Relaxed structures: AgF

In AgF, one Ag atom in 18 was replaced by Mg, Cd or Hg. All runs used one cell of 36 atoms, in which the atoms and the lattice relaxed.

AgF (P63/mmc), relaxed in r2SCAN+D3(BJ)-ATM:
{"group": "P6_3/mmc", "cell": {"a": 3.119, "c": 6.618}, "sites": [["Ag", "2d", "1/3", "2/3", 0.75], ["F", "2a", 0, 0, 0]]}

Mg substituting for Ag in AgF (P63/mmc), 1 in 18, relaxed in r2SCAN:
{"group": "R3m", "cell": {"a": 9.579, "c": 19.2}, "sites": [["Ag", "3a", 0, 0, 0.5327], ["Ag", "3a", 0, 0, 0.8595], ["Ag", "9b", 0.0937, 0.5469, 0.6974], ["Ag", "9b", 0.0965, 0.5482, 0.3623], ["Ag", "9b", 0.106, 0.212, 0.3571], ["Ag", "18c", 0.0157, 0.3372, 0.5284], ["F", "9b", 0.1877, 0.0938, 0.2592], ["F", "9b", 0.1899, 0.095, 0.1238], ["F", "9b", 0.206, 0.103, 0.9515], ["F", "9b", 0.2185, 0.4371, 0.2793], ["F", "9b", 0.2194, 0.1097, 0.4463], ["F", "9b", 0.2198, 0.1099, 0.7721], ["Mg", "3a", 0, 0, 0.1902]]}

Mg substituting for Ag in AgF (P63/mmc), 1 in 18, relaxed in PBEsol:
{"group": "R3m", "cell": {"a": 9.307, "c": 19.761}, "sites": [["Ag", "3a", 0, 0, 0.5323], ["Ag", "3a", 0, 0, 0.8593], ["Ag", "9b", 0.0926, 0.5463, 0.3624], ["Ag", "9b", 0.0944, 0.5472, 0.6988], ["Ag", "9b", 0.1053, 0.2106, 0.3558], ["Ag", "18c", 0.0188, 0.336, 0.5282], ["F", "9b", 0.1929, 0.0964, 0.2583], ["F", "9b", 0.1946, 0.0973, 0.1259], ["F", "9b", 0.2044, 0.1022, 0.952], ["F", "9b", 0.2183, 0.1092, 0.7707], ["F", "9b", 0.2187, 0.4375, 0.2797], ["F", "9b", 0.2193, 0.1096, 0.4457], ["Mg", "3a", 0, 0, 0.1911]]}

Mg substituting for Ag in AgF (P63/mmc), 1 in 18, relaxed in r2SCAN+D3(BJ)-ATM:
{"group": "R3m", "cell": {"a": 9.496, "c": 19.274}, "sites": [["Ag", "3a", 0, 0, 0.5327], ["Ag", "3a", 0, 0, 0.8592], ["Ag", "9b", 0.094, 0.547, 0.6975], ["Ag", "9b", 0.0959, 0.5479, 0.3624], ["Ag", "9b", 0.1058, 0.2116, 0.357], ["Ag", "18c", 0.0161, 0.3369, 0.5285], ["F", "9b", 0.1885, 0.0943, 0.259], ["F", "9b", 0.1908, 0.0954, 0.1241], ["F", "9b", 0.2055, 0.1027, 0.9514], ["F", "9b", 0.2187, 0.4373, 0.2796], ["F", "9b", 0.2191, 0.1096, 0.4462], ["F", "9b", 0.22, 0.11, 0.7718], ["Mg", "3a", 0, 0, 0.1903]]}

Cd substituting for Ag in AgF (P63/mmc), 1 in 18, relaxed in r2SCAN:
{"group": "R3m", "cell": {"a": 9.599, "c": 19.398}, "sites": [["Ag", "3a", 0, 0, 0.5315], ["Ag", "3a", 0, 0, 0.8603], ["Ag", "9b", 0.0961, 0.5481, 0.6953], ["Ag", "9b", 0.1026, 0.5513, 0.3611], ["Ag", "9b", 0.1085, 0.2169, 0.3599], ["Ag", "18c", 0.0144, 0.3338, 0.5281], ["Cd", "3a", 0, 0, 0.1915], ["F", "9b", 0.2068, 0.1034, 0.2672], ["F", "9b", 0.2089, 0.1044, 0.1179], ["F", "9b", 0.2102, 0.1051, 0.9497], ["F", "9b", 0.2181, 0.1091, 0.7738], ["F", "9b", 0.2187, 0.4375, 0.2787], ["F", "9b", 0.2207, 0.1103, 0.4457]]}

Cd substituting for Ag in AgF (P63/mmc), 1 in 18, relaxed in PBEsol:
{"group": "R3m", "cell": {"a": 9.298, "c": 20.002}, "sites": [["Ag", "3a", 0, 0, 0.5309], ["Ag", "3a", 0, 0, 0.8603], ["Ag", "9b", 0.098, 0.549, 0.6962], ["Ag", "9b", 0.1008, 0.5504, 0.3617], ["Ag", "9b", 0.1075, 0.2151, 0.3586], ["Ag", "18c", 0.0019, 0.3502, 0.1947], ["Cd", "3a", 0, 0, 0.1921], ["F", "9b", 0.2101, 0.105, 0.9498], ["F", "9b", 0.2114, 0.1057, 0.2663], ["F", "9b", 0.2125, 0.1062, 0.1194], ["F", "9b", 0.2187, 0.1094, 0.7733], ["F", "9b", 0.2193, 0.4386, 0.2795], ["F", "9b", 0.2211, 0.1105, 0.4448]]}

Cd substituting for Ag in AgF (P63/mmc), 1 in 18, relaxed in r2SCAN+D3(BJ)-ATM:
{"group": "R3m", "cell": {"a": 9.502, "c": 19.511}, "sites": [["Ag", "3a", 0, 0, 0.5314], ["Ag", "3a", 0, 0, 0.8602], ["Ag", "9b", 0.0968, 0.5484, 0.6955], ["Ag", "9b", 0.1027, 0.5513, 0.3611], ["Ag", "9b", 0.1083, 0.2165, 0.3597], ["Ag", "18c", 0.0144, 0.3338, 0.5281], ["Cd", "3a", 0, 0, 0.1917], ["F", "9b", 0.2078, 0.1039, 0.2671], ["F", "9b", 0.2096, 0.1048, 0.1181], ["F", "9b", 0.2102, 0.1051, 0.9497], ["F", "9b", 0.2186, 0.1093, 0.7737], ["F", "9b", 0.2187, 0.4375, 0.2788], ["F", "9b", 0.2207, 0.1103, 0.4457]]}

Hg substituting for Ag in AgF (P63/mmc), 1 in 18, relaxed in r2SCAN:
{"group": "R3m", "cell": {"a": 9.544, "c": 19.609}, "sites": [["Ag", "3a", 0, 0, 0.5292], ["Ag", "3a", 0, 0, 0.861], ["Ag", "9b", 0.1034, 0.5517, 0.6939], ["Ag", "9b", 0.1066, 0.5533, 0.3617], ["Ag", "9b", 0.1108, 0.2216, 0.361], ["Ag", "18c", 0.0026, 0.3425, 0.1946], ["F", "9b", 0.2173, 0.1087, 0.2736], ["F", "9b", 0.2174, 0.1087, 0.1133], ["F", "9b", 0.2176, 0.1088, 0.9463], ["F", "9b", 0.2201, 0.11, 0.7766], ["F", "9b", 0.2211, 0.1105, 0.4444], ["F", "9b", 0.2217, 0.4434, 0.279], ["Hg", "3a", 0, 0, 0.193]]}

Hg substituting for Ag in AgF (P63/mmc), 1 in 18, relaxed in PBEsol:
{"group": "R3m", "cell": {"a": 9.199, "c": 20.293}, "sites": [["Ag", "3a", 0, 0, 0.5291], ["Ag", "3a", 0, 0, 0.861], ["Ag", "9b", 0.1051, 0.5526, 0.6939], ["Ag", "9b", 0.1073, 0.5536, 0.3619], ["Ag", "9b", 0.1103, 0.2207, 0.3608], ["Ag", "18c", 0.0036, 0.3424, 0.1945], ["F", "9b", 0.2186, 0.1093, 0.946], ["F", "9b", 0.2193, 0.1097, 0.1129], ["F", "9b", 0.2196, 0.1098, 0.274], ["F", "9b", 0.2207, 0.1104, 0.7769], ["F", "9b", 0.2217, 0.4434, 0.2793], ["F", "9b", 0.2218, 0.1109, 0.4442], ["Hg", "3a", 0, 0, 0.1932]]}

Hg substituting for Ag in AgF (P63/mmc), 1 in 18, relaxed in r2SCAN+D3(BJ)-ATM:
{"group": "R3m", "cell": {"a": 9.431, "c": 19.759}, "sites": [["Ag", "3a", 0, 0, 0.5291], ["Ag", "3a", 0, 0, 0.8609], ["Ag", "9b", 0.1051, 0.5525, 0.6938], ["Ag", "9b", 0.1071, 0.5536, 0.3617], ["Ag", "9b", 0.1108, 0.2217, 0.3611], ["Ag", "18c", 0.0028, 0.3416, 0.1945], ["F", "9b", 0.2181, 0.109, 0.113], ["F", "9b", 0.2182, 0.1091, 0.2743], ["F", "9b", 0.2185, 0.1092, 0.9459], ["F", "9b", 0.2204, 0.1102, 0.7768], ["F", "9b", 0.2215, 0.1108, 0.4444], ["F", "9b", 0.2218, 0.4436, 0.2789], ["Hg", "3a", 0, 0, 0.1934]]}
